Relaxed point defects in MgSc4S8H2 (Imm2)

Each is one defect in a periodic cell, named by the atoms that it adds and removes. Nearby atoms may have rearranged, and its site needn't be the most stable one. Unless it was free, the lattice is the bulk crystal's, which may come from another functional.

One S vacancy (H8Mg4S31Sc16, charge +2), loosely relaxed in r2SCAN:
59
Lattice="-7.5303 -7.687 0 -7.5303 7.687 0 -7.5303 0 -10.6093" pbc="T T T"
S -17.109 -3.876 -9.355
S -20.598 0.007 -9.363
Sc -11.312 1.802 -9.351
S -13.017 3.814 -9.362
S -13.057 -3.824 -9.344
Sc -18.804 -1.851 -9.302
S -17.058 0.018 -9.269
S -13.102 -0.037 -9.274
Sc -18.818 1.866 -9.279
S -17.089 3.86 -9.316
Sc -11.316 -1.848 -9.187
S -9.513 -0.035 -9.248
H -16.154 -4.122 -8.438
H -13.944 -3.53 -8.38
H -13.93 3.513 -8.416
H -16.158 4.099 -8.369
Sc -5.736 -0.005 -6.912
S -11.286 1.782 -6.751
S -11.367 -5.943 -6.714
S -11.296 -1.74 -6.678
Sc -16.899 0.042 -6.709
Sc -13.25 0.043 -6.707
Sc -9.366 0.031 -6.694
S -11.347 5.971 -6.725
S -15.055 1.804 -6.579
S -15.083 -1.702 -6.477
S -7.507 -1.722 -6.487
S -7.495 1.751 -6.493
Mg -11.399 -3.854 -5.468
Mg -11.379 3.868 -5.485
Sc -7.747 -2.196 -4.075
S -16.813 0.03 -4.065
S -13.328 0.005 -4.052
Sc -15.055 1.977 -4.088
Sc -7.722 2.213 -4.074
S -9.43 -3.963 -3.971
S -13.331 -3.852 -3.958
Sc -15.067 -1.955 -3.992
S -9.112 0.012 -4.024
S -13.325 3.888 -3.95
S -9.424 3.958 -3.923
H -2.683 0.42 -3.171
H -12.393 0.083 -3.085
H -9.988 -0.005 -3
S -7.548 -5.638 -1.47
S -7.607 -2.048 -1.516
H -3.785 -0.735 -1.494
S -7.552 2.036 -1.512
Sc -9.515 -3.935 -1.382
Sc -5.784 -3.826 -1.397
Sc -5.595 3.772 -1.4
S -7.496 5.622 -1.417
S -3.785 1.973 -1.272
Sc -9.334 3.874 -1.342
S -11.308 -2.18 -1.179
S -3.786 -2.051 -1.212
S -11.316 2.337 -1.128
Mg -15.095 0.003 -0.137
Mg -7.566 -0.012 -0.13

One Sc vacancy (H8Mg4S32Sc15, charge -3), loosely relaxed in r2SCAN:
59
Lattice="-7.5303 -7.687 0 -7.5303 7.687 0 -7.5303 0 -10.6093" pbc="T T T"
S -17.047 -3.872 -9.278
S -13.075 -3.871 -9.279
Sc -18.832 1.852 -9.344
Sc -11.291 1.852 -9.345
S -17.146 3.888 -9.296
S -12.976 3.888 -9.297
Sc -18.794 -1.813 -9.184
Sc -11.329 -1.812 -9.184
S -20.584 -0.007 -9.231
S -17.016 0.031 -9.186
S -13.107 0.032 -9.187
S -9.538 -0.006 -9.231
H -16.181 -4.393 -8.349
H -13.944 -4.393 -8.35
H -16.255 3.619 -8.326
H -13.87 3.622 -8.327
S -7.533 1.849 -6.754
S -11.299 -5.824 -6.726
S -11.294 1.863 -6.727
S -11.302 -1.68 -6.644
Sc -16.9 0.114 -6.623
Sc -13.222 0.113 -6.625
Sc -9.278 0.127 -6.609
Sc -5.784 0.128 -6.609
S -11.292 6.008 -6.644
S -7.531 -1.71 -6.532
S -15.061 1.899 -6.544
S -15.062 -1.592 -6.399
Mg -11.343 -3.776 -5.361
Mg -11.25 3.91 -5.362
Sc -7.531 -1.828 -4.023
S -9.324 0.05 -3.973
S -5.729 0.043 -3.975
S -16.758 0.11 -3.992
S -13.368 0.11 -3.992
Sc -15.062 2.128 -4.033
S -9.321 -3.758 -3.916
S -13.207 -3.703 -3.872
Sc -15.062 -2.089 -3.914
S -13.272 3.927 -3.917
S -9.387 3.986 -3.873
H -10.316 -0.853 -3.806
H -4.739 -0.865 -3.829
H -12.37 0.456 -3.146
H -2.694 0.458 -3.149
S -7.531 -5.617 -1.407
S -7.531 -2.073 -1.388
Sc -9.417 3.769 -1.405
Sc -5.644 3.77 -1.405
S -7.531 5.629 -1.353
Sc -9.466 -3.852 -1.334
Sc -5.595 -3.852 -1.335
S -11.32 2.052 -1.22
S -7.53 2.14 -1.185
S -3.742 2.053 -1.221
S -11.269 -2.154 -1.041
S -3.792 -2.156 -1.039
Mg -15.061 0.005 -0.06
Mg -7.532 0.018 -0.118

One Sc vacancy (H8Mg4S32Sc15, charge -2, atomic moments summing to 0.6 μB), relaxed in r2SCAN:
59
Lattice="-7.5303 -7.687 0 -7.5303 7.687 0 -7.5303 0 -10.6093" pbc="T T T"
S -17.063 -3.86 -9.281
S -13.06 -3.86 -9.282
Sc -18.827 1.852 -9.344
Sc -11.296 1.852 -9.344
S -17.124 3.87 -9.302
S -12.998 3.87 -9.303
Sc -18.805 -1.817 -9.186
Sc -11.318 -1.818 -9.185
S -20.606 0.009 -9.216
S -17.027 0.02 -9.187
S -13.096 0.02 -9.186
S -9.517 0.009 -9.216
H -16.186 -4.354 -8.359
H -13.937 -4.354 -8.359
H -16.235 3.575 -8.329
H -13.889 3.577 -8.33
S -7.532 1.83 -6.791
S -11.299 -5.831 -6.728
S -11.293 1.856 -6.727
S -11.296 -1.684 -6.638
Sc -16.898 0.113 -6.622
Sc -13.225 0.113 -6.622
Sc -9.317 0.102 -6.599
Sc -5.746 0.102 -6.6
S -11.297 6.003 -6.64
S -7.531 -1.696 -6.522
S -15.061 1.9 -6.546
S -15.061 -1.596 -6.404
Mg -11.342 -3.786 -5.351
Mg -11.251 3.901 -5.352
Sc -7.53 -1.836 -4.008
S -16.758 0.108 -3.99
S -13.366 0.108 -3.99
S -9.306 0.071 -3.959
S -5.75 0.066 -3.96
Sc -15.062 2.128 -4.034
S -9.321 -3.753 -3.912
S -13.227 -3.73 -3.885
Sc -15.062 -2.086 -3.923
S -13.272 3.933 -3.912
S -9.366 3.958 -3.885
H -10.301 -0.824 -3.803
H -4.755 -0.831 -3.816
H -12.363 0.446 -3.151
H -2.702 0.447 -3.152
S -7.531 -5.61 -1.407
S -7.531 -2.07 -1.385
Sc -9.437 3.793 -1.414
Sc -5.625 3.793 -1.414
S -7.531 5.619 -1.358
Sc -9.456 -3.845 -1.334
Sc -5.605 -3.845 -1.334
S -11.322 2.065 -1.222
S -7.531 2.131 -1.197
S -3.739 2.065 -1.222
S -11.278 -2.138 -1.044
S -3.783 -2.139 -1.042
Mg -15.062 0.004 -0.075
Mg -7.531 0.007 -0.094

One interstitial S atom (H8Mg4S33Sc16, charge -2), relaxed in r2SCAN:
61
Lattice="-7.5303 -7.687 0 -7.5303 7.687 0 -7.5303 0 -10.6093" pbc="T T T"
S -17.05 4.19 -9.531
Sc -11.248 -1.669 -9.404
S -17.24 -0.517 -9.428
S -13.21 3.738 -9.374
S -17.225 -3.852 -9.305
S -12.747 -3.849 -9.29
Sc -19.172 -2.006 -9.284
S -9.487 0.125 -9.252
Sc -18.384 1.816 -9.31
Sc -11.437 1.932 -9.295
S -13.074 -0.011 -9.186
S -20.58 0.106 -9.232
H -15.778 4.376 -9.119
S -15.901 1.61 -8.708
H -16.277 -3.599 -8.38
H -13.696 -3.712 -8.34
H -15.254 2.694 -8.218
Sc -16.721 -0.006 -6.888
S -11.171 -5.922 -6.721
S -11.145 -1.792 -6.747
Sc -9.288 0.077 -6.705
Sc -5.621 0.082 -6.699
S -11.265 1.775 -6.687
S -11.299 5.936 -6.709
S -14.948 -1.833 -6.614
Sc -13.073 -0.118 -6.575
S -7.471 1.829 -6.584
S -7.468 -1.659 -6.389
S -14.81 1.564 -6.02
Mg -11.2 -3.856 -5.408
Mg -11.363 3.874 -5.43
Sc -14.996 -1.98 -4.095
S -16.748 -0.01 -4.077
S -9.213 0.028 -4.051
Sc -7.49 2.066 -4.089
S -9.299 3.9 -4.056
S -13.209 -3.838 -3.967
S -5.777 0.043 -4.022
S -9.259 -3.853 -3.863
Sc -7.488 -2.002 -3.906
S -13.19 -0.06 -3.889
S -13.25 3.842 -3.827
Sc -15.018 1.958 -3.667
H -10.105 7.224 -3.16
H -10.169 0.333 -3.147
H -4.867 0.332 -3.068
H -12.418 -0.679 -2.95
S -7.579 2.089 -1.533
Sc -9.486 3.951 -1.503
S -7.521 5.666 -1.489
Sc -9.522 -3.756 -1.31
Sc -5.551 -3.779 -1.276
S -11.387 -2.089 -1.264
S -7.519 -2.016 -1.338
S -3.798 -1.969 -1.312
Sc -5.601 3.794 -1.305
S -7.51 -5.52 -1.174
S -3.724 2.084 -1.206
S -11.231 2.161 -1.193
Mg -15.016 -0.007 -0.063
Mg -7.604 0.117 -0.017

One interstitial S atom (H8Mg4S33Sc16, charge -1, atomic moments summing to 0.7 μB), loosely relaxed in r2SCAN:
61
Lattice="-7.5303 -7.687 0 -7.5303 7.687 0 -7.5303 0 -10.6093" pbc="T T T"
S -17.019 4.24 -9.638
Sc -11.288 -1.643 -9.513
Sc -18.975 -1.919 -9.361
S -13.088 3.87 -9.358
S -17.126 -3.813 -9.349
S -12.815 -3.804 -9.324
S -17.043 -0.236 -9.339
S -20.51 0.116 -9.255
S -9.492 0.115 -9.296
Sc -11.412 1.988 -9.296
S -13.134 0.053 -9.208
Sc -18.474 1.899 -9.195
H -15.827 4.617 -9.135
H -16.157 -3.56 -8.445
H -13.701 -3.447 -8.366
S -15.937 2.241 -8.098
H -16.044 3.342 -7.318
S -11.131 -1.892 -6.833
Sc -16.797 -0.025 -6.767
Sc -9.288 -0.009 -6.747
Sc -5.653 -0.047 -6.722
S -11.253 1.7 -6.713
S -11.24 5.903 -6.738
S -11.298 -5.991 -6.643
S -14.98 -1.869 -6.626
Sc -13.023 -0.247 -6.643
S -7.49 -1.805 -6.538
S -7.474 1.709 -6.512
S -14.753 1.467 -6.11
Mg -11.325 3.809 -5.483
Mg -11.258 -3.899 -5.395
Sc -14.982 -2.035 -4.107
S -16.726 -0.042 -4.062
S -9.199 -0.038 -4.078
S -9.279 3.845 -4.081
Sc -7.494 -2.071 -4.045
S -13.187 -0.094 -3.962
S -5.806 -0.043 -4.046
Sc -7.481 2.006 -4.022
S -13.217 -3.873 -3.937
S -9.251 -3.936 -3.941
S -13.228 3.787 -3.891
Sc -14.992 1.924 -3.697
H -10.188 -0.072 -3.165
H -4.86 -0.161 -3.092
H -10.1 7.225 -3.146
H -12.419 -0.679 -2.995
Sc -9.478 3.95 -1.558
S -7.567 2.111 -1.454
S -7.506 5.67 -1.512
Sc -9.49 -3.792 -1.369
S -7.516 -2.055 -1.445
S -3.806 -1.943 -1.405
Sc -5.552 -3.775 -1.333
S -11.298 -2.04 -1.306
Sc -5.567 3.843 -1.275
S -7.484 -5.551 -1.234
S -3.721 2.106 -1.202
S -11.232 2.205 -1.095
Mg -7.534 0.032 -0.162
Mg -14.983 -0.015 -0.068

One interstitial Mg atom (H8Mg5S32Sc16, charge +2), loosely relaxed in r2SCAN:
61
Lattice="-7.5303 -7.687 0 -7.5303 7.687 0 -7.5303 0 -10.6093" pbc="T T T"
H -15.791 3.891 -9.674
S -17.109 -3.849 -9.36
Sc -11.283 -1.768 -9.37
Sc -18.812 1.76 -9.365
S -12.903 -3.846 -9.309
Sc -18.816 -1.831 -9.25
Sc -11.275 1.817 -9.326
S -20.614 0.007 -9.183
S -17.015 -0.027 -9.194
S -13.087 -0.011 -9.197
S -9.476 0.013 -9.209
S -17.031 3.848 -9.154
S -12.995 3.827 -9.244
H -16.078 -3.969 -8.503
H -13.757 -3.839 -8.267
H -13.839 3.551 -8.235
S -11.215 -5.814 -6.723
Mg -8.89 -3.82 -6.698
S -11.211 -1.861 -6.722
Sc -9.359 0.026 -6.652
S -11.277 1.763 -6.708
S -11.28 5.944 -6.665
Sc -16.888 -0.005 -6.639
Sc -13.158 -0.002 -6.639
Sc -5.639 0.022 -6.627
S -7.508 -1.795 -6.529
S -15.033 1.825 -6.545
S -7.5 1.701 -6.366
S -15.025 -1.667 -6.343
Mg -11.309 3.841 -5.4
Mg -11.597 -3.839 -5.292
S -9.353 -3.844 -4.106
Sc -7.512 -1.982 -3.965
S -16.811 0.042 -3.992
S -13.321 -0.01 -3.985
S -9.287 -0.034 -4
S -5.806 0.02 -3.98
Sc -15.035 1.985 -3.966
Sc -7.606 1.988 -3.855
S -13.291 3.845 -3.925
S -9.363 3.849 -3.901
S -13.402 -3.846 -3.792
Sc -15.127 -1.983 -3.84
H -10.239 -0.312 -3.076
H -2.681 0.387 -3.074
H -4.915 -0.353 -3.035
H -12.451 0.413 -3.041
S -7.578 -5.603 -1.418
Sc -9.537 -3.862 -1.386
Sc -5.652 -3.843 -1.358
S -7.591 -2.095 -1.423
Sc -9.59 3.842 -1.398
S -7.625 2.08 -1.297
Sc -5.649 3.803 -1.269
S -7.607 5.581 -1.291
S -3.828 -2.068 -1.224
S -11.359 2.066 -1.218
S -3.802 2.057 -1.217
S -11.353 -2.128 -1.135
Mg -15.046 0.019 -0.095
Mg -7.531 -0.041 -0.09

One interstitial Sc atom (H8Mg4S32Sc17, charge +3), loosely relaxed in r2SCAN:
61
Lattice="-7.5303 -7.687 0 -7.5303 7.687 0 -7.5303 0 -10.6093" pbc="T T T"
S -17.181 -3.843 -9.35
S -13.127 -3.833 -9.319
Sc -11.406 -1.857 -9.31
Sc -18.827 -1.795 -9.347
S -13.242 0.031 -9.298
Sc -15.189 1.751 -9.288
S -17.037 3.784 -9.251
S -9.598 -0.057 -9.224
S -20.695 -0.045 -9.242
S -17.093 0.08 -9.221
Sc -19.011 1.838 -9.188
Sc -11.286 1.823 -9.221
S -13.266 3.705 -9.236
H -16.256 -3.945 -8.375
H -13.994 -3.579 -8.321
H -16.344 4.464 -8.289
H -13.843 4.396 -8.218
S -11.399 -1.831 -6.761
S -11.403 5.874 -6.77
Sc -9.448 -0.077 -6.651
Sc -5.852 -0.053 -6.697
S -11.367 1.693 -6.682
S -15.149 1.752 -6.729
S -11.446 -5.974 -6.635
S -7.616 -1.872 -6.608
Sc -13.285 -0.074 -6.649
Sc -17.056 -0.041 -6.649
S -7.653 1.705 -6.467
S -15.174 -1.728 -6.399
Mg -11.412 -3.872 -5.397
Mg -11.31 3.805 -5.447
Sc -7.557 -2.156 -4.075
S -13.411 -0.02 -4.058
S -9.392 -3.907 -3.971
S -9.17 -0.061 -3.994
H -4.473 -0.102 -3.987
S -16.858 -0.01 -4.014
Sc -15.121 1.985 -4.043
Sc -7.599 2.037 -4.013
S -13.293 3.74 -3.977
S -13.348 -3.857 -3.876
Sc -15.13 -2.031 -3.922
S -5.82 -0.059 -3.908
S -9.388 3.817 -3.879
H -12.394 0.298 -3.232
H -2.601 0.438 -3.03
H -9.976 -0.31 -2.94
S -7.621 -5.642 -1.479
S -7.555 -2.07 -1.488
Sc -5.724 -3.861 -1.4
Sc -9.481 -3.831 -1.407
Sc -9.572 3.932 -1.364
S -7.617 5.613 -1.356
Mg -5.817 -0.1 -1.286
S -7.547 2.005 -1.268
Sc -5.657 3.909 -1.343
S -11.324 -2.106 -1.202
S -3.925 -1.972 -1.221
S -3.943 2.019 -1.137
S -11.334 2.194 -1.052
Mg -7.617 -7.662 -0.105

One interstitial Sc atom (H8Mg4S32Sc17, charge +2, atomic moments summing to 0.6 μB), loosely relaxed in r2SCAN:
61
Lattice="-7.5303 -7.687 0 -7.5303 7.687 0 -7.5303 0 -10.6093" pbc="T T T"
S -17.205 -3.873 -9.338
S -13.101 -3.856 -9.312
Sc -18.818 -1.786 -9.337
Sc -11.416 -1.843 -9.297
S -13.27 -0.014 -9.295
Sc -15.185 1.768 -9.288
S -20.689 -0.033 -9.244
S -17.061 0.038 -9.214
S -9.594 -0.038 -9.223
Sc -18.946 1.82 -9.197
Sc -11.348 1.799 -9.215
S -13.264 3.734 -9.242
S -17.023 3.795 -9.25
H -16.205 -3.935 -8.438
H -14.045 -3.619 -8.381
H -16.336 4.512 -8.312
H -13.864 4.451 -8.258
S -11.394 -1.825 -6.739
Sc -17.049 -0.051 -6.66
Sc -13.292 -0.076 -6.659
Sc -9.451 -0.067 -6.668
Sc -5.849 -0.042 -6.713
S -15.154 1.747 -6.702
S -11.384 1.69 -6.669
S -11.416 5.876 -6.749
S -11.431 -5.976 -6.632
S -7.617 -1.862 -6.598
S -7.651 1.712 -6.466
S -15.173 -1.75 -6.403
Mg -11.404 -3.873 -5.4
Mg -11.316 3.805 -5.442
Sc -7.562 -2.159 -4.065
S -13.414 -0.014 -4.057
S -9.396 -3.907 -3.957
S -9.169 -0.059 -3.993
H -4.481 -0.085 -4.022
S -16.855 -0.01 -4.013
Sc -15.12 1.987 -4.042
Sc -7.597 2.041 -4.008
S -13.293 3.744 -3.965
S -13.344 -3.853 -3.878
Sc -15.129 -2.031 -3.927
S -5.828 -0.057 -3.895
S -9.39 3.819 -3.874
H -12.39 0.273 -3.23
H -2.606 0.402 -3.02
H -9.974 -0.298 -2.939
S -7.618 -5.643 -1.47
S -7.553 -2.075 -1.479
Sc -5.716 -3.864 -1.372
Sc -9.49 -3.838 -1.378
S -7.618 5.624 -1.358
Mg -5.814 -0.101 -1.269
S -7.55 2.016 -1.29
Sc -9.574 3.934 -1.347
Sc -5.66 3.915 -1.335
S -11.324 -2.103 -1.21
S -3.927 -1.969 -1.227
S -3.952 2.016 -1.143
S -11.322 2.181 -1.073
Mg -7.614 -7.658 -0.083

One interstitial H atom (H9Mg4S32Sc16, charge +1), loosely relaxed in r2SCAN:
61
Lattice="-7.5303 -7.687 0 -7.5303 7.687 0 -7.5303 0 -10.6093" pbc="T T T"
Sc -18.831 -1.813 -9.364
Sc -11.338 -1.814 -9.37
S -17.134 -3.845 -9.331
S -13.038 -3.841 -9.33
Sc -18.862 1.826 -9.273
Sc -11.309 1.823 -9.286
S -17.149 3.871 -9.329
S -13.017 3.871 -9.332
S -20.637 -0.009 -9.232
S -17.05 0.014 -9.198
S -13.12 0.011 -9.205
S -9.531 -0.008 -9.234
H -16.178 -3.8 -8.391
H -13.984 -3.728 -8.383
H -13.946 4.233 -8.428
H -16.232 4.265 -8.421
H -15.079 3.048 -6.781
S -11.362 -5.926 -6.693
S -11.307 -1.823 -6.741
Sc -9.37 -0.075 -6.679
Sc -5.742 -0.076 -6.677
Sc -13.089 -0.028 -6.656
S -11.277 1.762 -6.701
S -11.332 5.863 -6.736
S -7.555 -1.881 -6.576
Sc -17.082 -0.032 -6.65
S -15.083 1.735 -6.485
S -15.084 -1.548 -6.383
S -7.555 1.649 -6.413
Mg -11.348 -3.864 -5.375
Mg -11.29 3.82 -5.375
Sc -7.557 -2.049 -4.036
S -16.828 0 -3.992
S -13.336 0.002 -3.995
S -9.279 -0.045 -4.03
S -5.834 -0.047 -4.031
S -9.341 -3.893 -3.941
S -13.317 -3.846 -3.916
Sc -15.083 -2.005 -3.909
Sc -15.082 1.98 -3.854
Sc -7.556 1.991 -3.91
S -13.298 3.798 -3.941
S -9.322 3.843 -3.914
H -10.187 -0.409 -3.1
H -4.923 -0.417 -3.102
H -12.423 0.266 -3.038
H -2.679 0.256 -3.034
S -7.552 -5.591 -1.358
Sc -9.495 -3.808 -1.369
Sc -5.615 -3.798 -1.369
S -7.557 -2.054 -1.439
S -7.556 2.099 -1.369
Sc -9.498 3.88 -1.355
Sc -5.611 3.874 -1.357
S -7.552 5.632 -1.364
S -3.81 -2.037 -1.254
S -11.297 -2.044 -1.245
S -3.794 2.131 -1.155
S -11.317 2.14 -1.141
Mg -15.083 0.014 -0.08
Mg -7.557 0.007 -0.109

One interstitial H atom (H9Mg4S32Sc16, charge -1), loosely relaxed in r2SCAN:
61
Lattice="-7.5303 -7.687 0 -7.5303 7.687 0 -7.5303 0 -10.6093" pbc="T T T"
Sc -18.672 1.922 -9.358
S -17.022 3.836 -9.411
S -13.041 3.841 -9.384
S -17.177 -3.839 -9.298
S -12.949 -3.848 -9.348
Sc -11.138 -1.934 -9.347
Sc -18.867 -1.785 -9.34
S -13.051 -0.067 -9.264
S -16.998 -0.034 -9.253
S -20.589 0.061 -9.267
Sc -11.33 1.781 -9.316
S -9.467 0.023 -9.246
H -14.189 3.865 -8.675
H -13.929 -3.855 -8.425
H -16.247 -3.743 -8.33
H -9.462 -4.034 -6.963
S -11.274 -5.952 -6.742
S -11.274 -1.748 -6.734
Sc -16.891 -0.069 -6.687
Sc -13.224 -0.08 -6.713
Sc -9.359 0.047 -6.681
Sc -5.694 0.058 -6.715
S -11.326 1.765 -6.736
S -11.329 5.907 -6.747
S -15.061 -1.835 -6.577
S -7.527 1.807 -6.562
H -9.111 -3.66 -6.396
S -7.518 -1.667 -6.408
S -15.05 1.637 -6.397
Mg -11.162 -3.853 -5.486
Mg -11.293 3.838 -5.435
Sc -15.044 -2.049 -4.067
Sc -7.509 2.04 -4.056
S -13.206 -3.848 -3.997
S -16.777 -0.038 -4.021
S -13.326 -0.024 -4.041
S -9.236 0.023 -4.018
S -5.794 0.009 -4.043
S -9.32 3.836 -3.962
S -9.293 -3.848 -3.852
Sc -7.512 -2.004 -3.931
Sc -15.047 1.991 -3.922
S -13.27 3.835 -3.94
H -2.612 -0.378 -3.074
H -12.409 -0.316 -3.098
H -4.857 0.22 -3.101
H -10.152 0.308 -3.07
S -7.494 2.07 -1.468
S -7.499 5.618 -1.475
S -7.507 -5.607 -1.366
Sc -5.543 -3.847 -1.382
S -7.501 -2.075 -1.372
Sc -5.573 3.846 -1.416
Sc -9.446 -3.832 -1.317
S -3.76 -2.06 -1.265
S -11.291 2.057 -1.267
Sc -9.474 3.842 -1.314
S -11.276 -2.077 -1.226
S -3.735 2.099 -1.194
Mg -15.024 -0.029 -0.123
Mg -7.487 0.029 -0.119

S in place of one Mg atom (H8Mg3S33Sc16, charge +2), loosely relaxed in r2SCAN:
60
Lattice="-7.5303 -7.687 0 -7.5303 7.687 0 -7.5303 0 -10.6093" pbc="T T T"
S -17.11 -3.859 -9.303
S -13.013 -3.86 -9.302
S -17.065 -0.02 -9.277
S -13.056 -0.022 -9.277
Sc -18.857 1.801 -9.267
Sc -11.264 1.798 -9.264
S -17.089 3.809 -9.339
S -13.028 3.81 -9.337
Sc -11.267 -1.851 -9.207
Sc -18.853 -1.849 -9.212
S -20.577 -0.019 -9.159
S -9.546 -0.021 -9.155
H -13.977 -3.965 -8.372
H -16.143 -3.937 -8.373
H -16.176 3.435 -8.419
H -13.955 3.458 -8.417
S -11.304 -5.895 -6.698
S -11.298 -1.759 -6.666
Sc -16.923 0.02 -6.744
Sc -13.201 0.02 -6.745
S -15.062 1.799 -6.672
S -11.289 1.792 -6.696
S -11.295 5.929 -6.67
S -15.062 -1.725 -6.579
Sc -9.35 0.028 -6.595
Sc -5.714 0.028 -6.596
S -7.531 1.81 -6.484
S -7.531 -1.718 -6.394
Mg -11.3 -3.83 -5.363
Mg -11.29 3.859 -5.364
Sc -15.06 -1.966 -4.169
Sc -15.06 2.04 -4.242
S -16.759 0.035 -4.12
S -13.361 0.035 -4.122
S -5.829 0.025 -3.951
Sc -7.53 2.057 -4.008
S -9.31 -3.874 -3.864
Sc -7.53 -2.018 -3.931
S -9.231 0.024 -3.949
S -13.279 3.814 -3.865
S -13.284 -3.776 -3.849
S -9.306 3.912 -3.849
H -12.427 0.157 -3.159
H -2.629 0.157 -3.153
H -10.196 0.189 -3.024
H -4.862 0.189 -3.031
S -7.529 -5.907 -1.518
S -7.522 6.069 -1.467
S -7.529 2.091 -1.372
Sc -9.531 -3.792 -1.315
Sc -5.53 -3.796 -1.314
S -7.529 -2.167 -1.335
Sc -9.596 3.608 -1.327
Sc -5.466 3.616 -1.326
S -11.401 1.973 -1.223
S -3.662 1.98 -1.22
S -11.37 -2.168 -1.139
S -3.688 -2.175 -1.133
S -15.057 0.055 -0.398
Mg -7.53 -0.034 -0.089

S in place of one Mg atom (H8Mg3S33Sc16, charge -2), loosely relaxed in r2SCAN:
60
Lattice="-7.5303 -7.687 0 -7.5303 7.687 0 -7.5303 0 -10.6093" pbc="T T T"
S -17.064 -3.837 -9.336
S -13.056 -3.836 -9.338
Sc -18.968 1.744 -9.319
Sc -11.156 1.744 -9.321
S -17.234 3.715 -9.287
S -12.888 3.716 -9.286
Sc -18.859 -1.816 -9.216
Sc -11.261 -1.817 -9.22
S -20.629 -0.081 -9.168
S -9.493 -0.08 -9.168
S -17.048 0.004 -9.232
S -13.073 0.004 -9.233
H -16.128 -4.099 -8.404
H -13.998 -4.081 -8.407
H -16.234 3.436 -8.418
H -13.885 3.428 -8.415
S -11.341 -5.864 -6.71
S -11.344 -1.726 -6.662
Sc -9.377 0.008 -6.687
Sc -5.684 0.007 -6.688
Sc -16.869 0.112 -6.672
Sc -13.25 0.109 -6.673
S -11.251 1.822 -6.711
S -11.245 5.962 -6.66
S -15.059 1.913 -6.647
S -7.53 -1.727 -6.49
S -7.53 1.786 -6.461
S -15.061 -1.554 -6.199
Mg -11.376 -3.799 -5.395
Mg -11.215 3.886 -5.396
S -16.832 0.154 -4.059
S -13.289 0.153 -4.059
Sc -15.061 2.134 -4.089
S -9.355 -3.743 -3.983
Sc -7.531 -1.933 -4.033
S -9.241 0.081 -4.014
S -5.819 0.08 -4.015
Sc -7.53 2.148 -3.985
S -13.236 3.944 -3.984
S -13.281 -3.728 -3.856
S -9.311 3.957 -3.857
Sc -15.061 -1.726 -3.506
H -10.094 -7.003 -3.097
H -10.185 -0.053 -3.07
H -4.875 -0.052 -3.072
H -12.5 0.678 -3.094
S -7.53 -5.475 -1.57
Sc -9.4 -3.845 -1.408
Sc -5.66 -3.843 -1.409
S -7.53 -2.018 -1.435
S -7.53 2.011 -1.406
S -15.065 -0.597 -1.32
Sc -9.621 3.655 -1.347
Sc -5.441 3.657 -1.346
S -11.44 1.951 -1.243
S -3.623 1.952 -1.245
S -11.309 -2.174 -1.115
S -3.75 -2.173 -1.118
S -7.532 5.072 -1.012
Mg -7.53 -0.014 -0.064

S in place of one Mg atom (H8Mg3S33Sc16, charge -4), loosely relaxed in r2SCAN:
60
Lattice="-7.5303 -7.687 0 -7.5303 7.687 0 -7.5303 0 -10.6093" pbc="T T T"
S -17.089 3.818 -9.411
S -13.077 -3.876 -9.298
S -17.059 -3.771 -9.34
Sc -18.796 -1.742 -9.348
S -13.052 0.029 -9.257
S -16.981 0.07 -9.291
Sc -18.865 1.814 -9.32
S -12.979 3.877 -9.259
Sc -11.279 -1.82 -9.223
S -9.571 0 -9.22
Sc -11.231 1.86 -9.237
S -20.522 0.035 -9.094
H -16.102 -3.433 -8.458
H -16.153 3.39 -8.537
H -13.903 -4.359 -8.341
H -13.803 4.372 -8.319
S -11.264 -5.837 -6.732
S -15.026 -1.747 -6.749
S -11.303 -1.749 -6.666
Sc -9.321 0.007 -6.737
Sc -16.829 0.077 -6.668
Sc -13.238 0.05 -6.704
S -11.28 1.775 -6.664
S -11.23 5.917 -6.736
S -7.508 -1.76 -6.551
Sc -5.655 0.01 -6.56
S -14.994 1.834 -6.584
S -7.517 1.785 -6.527
Mg -11.34 -3.823 -5.355
Mg -11.34 3.877 -5.413
Sc -15.224 -1.983 -4.282
S -16.797 0.009 -4.222
S -13.453 -0.033 -4.051
S -9.33 -3.736 -3.986
Sc -7.398 -1.917 -4.033
S -9.198 0.015 -4.049
S -5.773 0.01 -4.035
Sc -7.364 1.948 -4
Sc -15.232 1.962 -4.001
S -9.349 3.721 -4.013
S -13.302 -3.722 -3.908
S -13.298 3.783 -3.946
H -12.458 -0.179 -3.157
H -10.162 -0.063 -3.117
H -3.966 0.06 -2.296
H -3.239 0.036 -2.084
S -8.091 5.525 -1.804
S -7.719 -5.593 -1.481
Sc -5.768 -4.056 -1.373
Sc -9.474 -3.747 -1.416
S -7.491 -2.043 -1.425
S -7.502 2.116 -1.393
Sc -9.639 3.535 -1.446
S -11.205 -1.878 -1.27
S -11.457 1.852 -1.268
Sc -5.787 4.329 -1.237
S -3.894 -2.412 -1.007
S -3.921 2.477 -0.994
S -6.912 6.387 -0.367
Mg -7.478 0.03 -0.15
